Relaxed structures from a DFT study of these cases:
- a (001) superlattice of perovskite SrTiO3 and BaZrO3; 3 and 1 cation planes in turn, stress-free
- perovskite BaZrO3; stress-free

They can include metastable forms, forms that only their symmetry keeps from distorting, and reference structures, such as a clean host or a free molecule. Many lattices were held, and may come from another functional. Learned potentials proposed many of the starting structures, and made any amorphous part.

A crystal, started in the perovskite structure (BaSr3Ti3ZrO12), relaxed in PBEsol with the lattice free:
{"group": "Pc", "cell": {"a": 15.829, "b": 5.622, "c": 5.64, "beta": 90.1}, "sites": [["Ba", "2a", 0.7419, 0.2503, 0.5064], ["O", "2a", 0.0133, 0.2755, 0.0178], ["O", "2a", 0.1288, 0.0076, 0.2742], ["O", "2a", 0.1411, 0.4857, 0.7527], ["O", "2a", 0.2558, 0.2241, 0.0221], ["O", "2a", 0.3714, 0.4993, 0.2695], ["O", "2a", 0.3825, 0.0065, 0.7615], ["O", "2a", 0.4979, 0.2696, 0.0229], ["O", "2a", 0.6142, 0.0008, 0.2713], ["O", "2a", 0.6206, 0.4937, 0.7638], ["O", "2a", 0.7449, 0.2403, 0.0123], ["O", "2a", 0.8796, 0.4395, 0.3183], ["O", "2a", 0.8891, 0.0588, 0.6995], ["Sr", "2a", 0.0145, 0.2532, 0.4936], ["Sr", "2a", 0.2548, 0.2488, 0.4867], ["Sr", "2a", 0.4964, 0.2525, 0.4905], ["Ti", "2a", 0.1332, 0.249, 0.9842], ["Ti", "2a", 0.3755, 0.2492, 0.9853], ["Ti", "2a", 0.6178, 0.2503, 0.9899], ["Zr", "2a", 0.88, 0.2506, 0.0066]]}

A crystal, started in the perovskite structure (BaSr3Ti3ZrO12), relaxed in r2SCAN+rVV10 with the lattice free:
{"group": "Pc", "cell": {"a": 15.88, "b": 5.63, "c": 5.648, "beta": 90.08}, "sites": [["Ba", "2a", 0.7421, 0.2502, 0.5058], ["O", "2a", 0.0135, 0.2668, 0.0159], ["O", "2a", 0.131, 0.0052, 0.2718], ["O", "2a", 0.139, 0.4882, 0.755], ["O", "2a", 0.2558, 0.2336, 0.0203], ["O", "2a", 0.3734, 0.4991, 0.7678], ["O", "2a", 0.3802, 0.0053, 0.7628], ["O", "2a", 0.4978, 0.2617, 0.0211], ["O", "2a", 0.6149, 0.0001, 0.2701], ["O", "2a", 0.6188, 0.4937, 0.7635], ["O", "2a", 0.7446, 0.2441, 0.0113], ["O", "2a", 0.8812, 0.441, 0.3165], ["O", "2a", 0.8876, 0.0581, 0.7], ["Sr", "2a", 0.0152, 0.2518, 0.4959], ["Sr", "2a", 0.2551, 0.2493, 0.4899], ["Sr", "2a", 0.4965, 0.2516, 0.493], ["Ti", "2a", 0.1334, 0.2493, 0.9857], ["Ti", "2a", 0.3756, 0.2494, 0.9864], ["Ti", "2a", 0.6176, 0.25, 0.9899], ["Zr", "2a", 0.8803, 0.2505, 0.0066]]}

A crystal, started in the perovskite structure (BaSr3Ti3ZrO12), relaxed in LDA with the lattice free:
{"group": "Pc", "cell": {"a": 15.726, "b": 5.561, "c": 5.567, "beta": 90.13}, "sites": [["Ba", "2a", 0.7413, 0.2503, 0.5076], ["O", "2a", 0.0134, 0.2764, 0.0161], ["O", "2a", 0.1287, 0.008, 0.271], ["O", "2a", 0.1416, 0.4876, 0.751], ["O", "2a", 0.2558, 0.2222, 0.0196], ["O", "2a", 0.371, 0.4984, 0.2666], ["O", "2a", 0.3829, 0.0052, 0.7594], ["O", "2a", 0.4978, 0.2713, 0.0201], ["O", "2a", 0.6136, 0.0021, 0.269], ["O", "2a", 0.6205, 0.4949, 0.7615], ["O", "2a", 0.7447, 0.2405, 0.0114], ["O", "2a", 0.8798, 0.435, 0.3227], ["O", "2a", 0.8896, 0.0627, 0.6952], ["Sr", "2a", 0.0154, 0.2531, 0.4953], ["Sr", "2a", 0.2549, 0.2489, 0.4899], ["Sr", "2a", 0.4963, 0.2523, 0.4941], ["Ti", "2a", 0.1333, 0.2491, 0.9881], ["Ti", "2a", 0.3754, 0.2492, 0.989], ["Ti", "2a", 0.6175, 0.2505, 0.9948], ["Zr", "2a", 0.88, 0.2507, 0.0067]]}
